Relaxed structures from a DFT study of the reaction RuF4* → RuF3* + F* on Al-terminated RuAl(100) precovered with 4.7 I per nm²

They can include metastable forms and reference structures, such as a clean host or a free molecule. Learned potentials proposed many of the starting structures, and made any amorphous part.

A slab (Al48I5Ru36), relaxed in rev-vdW-DF2 with the first 48 atoms held:
89
Lattice="10.7907 0 0 -4.1503 9.9606 0 0 0 25" pbc="T T F"
Al 0 0 6
Al 4.15 0.83 6
Al 8.3 1.66 6
Al 1.66 2.49 6
Al 5.81 3.32 6
Al -0.83 4.15 6
Al 3.32 4.98 6
Al 7.471 5.81 6
Al 0.83 6.64 6
Al 4.98 7.471 6
Al -1.66 8.3 6
Al 2.49 9.131 6
Ru 2.075 0.415 7.496
Ru 6.225 1.245 7.496
Ru -0.415 2.075 7.496
Ru 3.735 2.905 7.496
Ru 7.886 3.735 7.496
Ru 1.245 4.565 7.496
Ru 5.395 5.395 7.496
Ru -1.245 6.225 7.496
Ru 2.905 7.056 7.496
Ru 7.055 7.886 7.496
Ru 0.415 8.716 7.496
Ru 4.565 9.546 7.496
Al 0 0 8.993
Al 4.15 0.83 8.993
Al 8.3 1.66 8.993
Al 1.66 2.49 8.993
Al 5.81 3.32 8.993
Al -0.83 4.15 8.993
Al 3.32 4.98 8.993
Al 7.471 5.81 8.993
Al 0.83 6.64 8.993
Al 4.98 7.471 8.993
Al -1.66 8.3 8.993
Al 2.49 9.131 8.993
Ru 2.075 0.415 10.489
Ru 6.225 1.245 10.489
Ru -0.415 2.075 10.489
Ru 3.735 2.905 10.489
Ru 7.886 3.735 10.489
Ru 1.245 4.565 10.489
Ru 5.395 5.395 10.489
Ru -1.245 6.225 10.489
Ru 2.905 7.056 10.489
Ru 7.055 7.886 10.489
Ru 0.415 8.716 10.489
Ru 4.565 9.546 10.489
Al 4.165 0.844 11.968
Al 8.295 1.643 11.986
Al 1.665 2.508 11.991
Al 5.794 3.297 11.963
Al -0.806 4.15 11.976
Al 3.28 4.989 11.992
Al 7.462 5.835 11.964
Al 0.842 6.62 12.012
Al 4.966 7.496 12.008
Al -1.645 8.279 11.976
Al 2.523 9.125 12.006
Al 6.622 9.954 11.977
Ru 2.085 0.383 13.47
Ru 6.256 1.233 13.537
Ru -0.421 2.07 13.476
Ru 7.878 3.764 13.464
Ru 5.386 5.395 13.46
Ru -1.274 6.187 13.503
Ru 7.079 7.917 13.524
Ru 0.44 8.716 13.501
Ru 3.712 2.904 13.553
Ru 1.209 4.555 13.629
Ru 2.899 7.081 13.605
Ru 4.589 9.559 13.606
Al 4.164 0.816 14.775
Al 5.814 3.316 14.759
Al 3.32 4.995 14.806
Al 0.035 0.038 14.902
Al 8.323 1.704 14.911
Al 1.628 2.432 14.902
Al -0.876 4.107 14.915
Al 7.418 5.849 14.873
Al 0.775 6.661 14.926
Al 5.018 7.458 14.92
Al -1.612 8.254 14.88
Al 2.513 9.152 15.019
I 1.25 1.036 17.313
I 8.811 3.19 17.295
I 6.072 6.569 17.321
I -0.571 7.315 17.31
I 2.758 9.453 17.596
